Relaxed point defects in Ag2CdGeTe4 (I-4)

Each is one defect in a periodic cell, named by the atoms that it adds and removes. Nearby atoms may have rearranged, and its site needn't be the most stable one. Unless it was free, the lattice is the bulk crystal's, which may come from another functional.

One Ag vacancy (Ag15Cd8Ge8Te32), relaxed in r2SCAN+rVV10:
63
Lattice="-12.7736 0 0 0 -12.7736 0 19.1604 19.1604 12.4225" pbc="T T T"
Ag -6.387 -6.387 0
Ag 0 -6.387 0.013
Cd -3.087 -9.633 0.066
Cd -9.687 -3.14 0.066
Te 1.551 -1.224 1.415
Te -1.551 1.224 1.415
Te -4.702 -7.889 1.596
Te 1.639 -7.926 1.603
Te -8.072 -4.885 1.596
Te -1.639 -4.848 1.603
Te -4.765 -1.511 1.631
Te -8.009 1.511 1.631
Ag 0.098 -3.041 2.956
Ag -0.098 3.041 2.956
Ge -3.157 -6.383 3.088
Ge 3.157 -6.39 3.088
Ag -6.403 -3.225 3.118
Ge -3.18 0.022 3.06
Ge 3.18 -0.022 3.06
Ag -6.371 3.225 3.118
Te 1.651 -4.799 4.539
Te -1.651 4.799 4.539
Te -4.67 -4.862 4.599
Te -1.701 -1.556 4.562
Te 4.665 -1.558 4.597
Te -4.665 1.558 4.597
Te 1.701 1.556 4.562
Te 4.67 4.862 4.599
Cd 0 0 6.178
Cd 6.387 0 6.211
Ag -3.176 3.231 6.213
Ag 3.156 3.21 6.209
Cd 0 6.387 6.211
Cd 6.387 6.387 6.245
Ag 3.176 9.543 6.213
Ag -3.156 9.563 6.209
Te 4.829 1.722 7.825
Te 11.249 1.717 7.823
Te 1.525 11.056 7.823
Te 7.945 11.052 7.825
Te 1.588 4.736 7.884
Te 7.943 4.686 7.861
Te 11.185 8.038 7.884
Te 4.831 8.088 7.861
Ge 12.77 3.23 9.335
Ge 12.777 9.544 9.335
Ag 3.162 12.79 9.304
Ag 9.612 12.758 9.304
Ge 6.365 3.207 9.362
Ge 6.408 9.567 9.362
Ag 3.345 6.289 9.466
Ag 9.428 6.485 9.466
Te 11.235 4.748 10.819
Te 14.313 8.025 10.819
Te 11.272 11.088 10.827
Te 4.876 11.152 10.792
Te 7.898 14.395 10.792
Te 14.275 14.459 10.827
Te 5.163 4.836 11.007
Te 7.61 7.938 11.007
Ag 12.774 6.387 12.41
Cd 9.527 9.474 12.356
Cd 16.02 16.074 12.356
